Relaxed crystal structures

SrPbBi2TiNb2O12 (I4mm), relaxed in r2SCAN+rVV10:
{"group": "I4mm", "cell": {"a": 3.906, "c": 32.291}, "sites": [["Sr", "2a", 0, 0, -0.0003], ["Pb", "2a", 0, 0, 0.1181], ["Bi", "2a", 0, 0, 0.2714], ["Bi", "2a", 0, 0, 0.8468], ["Ti", "2a", 0, 0, 0.559], ["Nb", "2a", 0, 0, 0.4326], ["Nb", "2a", 0, 0, 0.6875], ["O", "2a", 0, 0, 0.375], ["O", "2a", 0, 0, 0.4991], ["O", "2a", 0, 0, 0.6201], ["O", "2a", 0, 0, 0.7453], ["O", "4b", 0, 0.5, 0.0585], ["O", "4b", 0, 0.5, 0.1815], ["O", "4b", 0, 0.5, 0.3095], ["O", "4b", 0, 0.5, 0.44]]}

Li7NbO6 (P1), relaxed in r2SCAN+rVV10:
{"group": "P1", "cell": {"a": 5.374, "b": 5.294, "c": 5.936, "alpha": 62.02, "beta": 117.19, "gamma": 119.57}, "sites": [["Nb", "1a", 0, 0, 0], ["O", "1a", 0.7814, 0.9212, 0.2443], ["O", "1a", 0.1141, 0.6263, 0.2643], ["O", "1a", 0.3868, 0.2487, 0.2109], ["O", "1a", 0.2327, 0.0807, 0.7755], ["O", "1a", 0.935, 0.3921, 0.7738], ["O", "1a", 0.6446, 0.7574, 0.7786], ["Li", "1a", 0.3618, 0.6892, 0.0123], ["Li", "1a", 0.6546, 0.3114, 0.9683], ["Li", "1a", 0.1701, 0.2403, 0.3915], ["Li", "1a", 0.7603, 0.473, 0.3877], ["Li", "1a", 0.5107, 0.9171, 0.3874], ["Li", "1a", 0.9104, 0.7717, 0.6372], ["Li", "1a", 0.255, 0.5016, 0.6518]]}
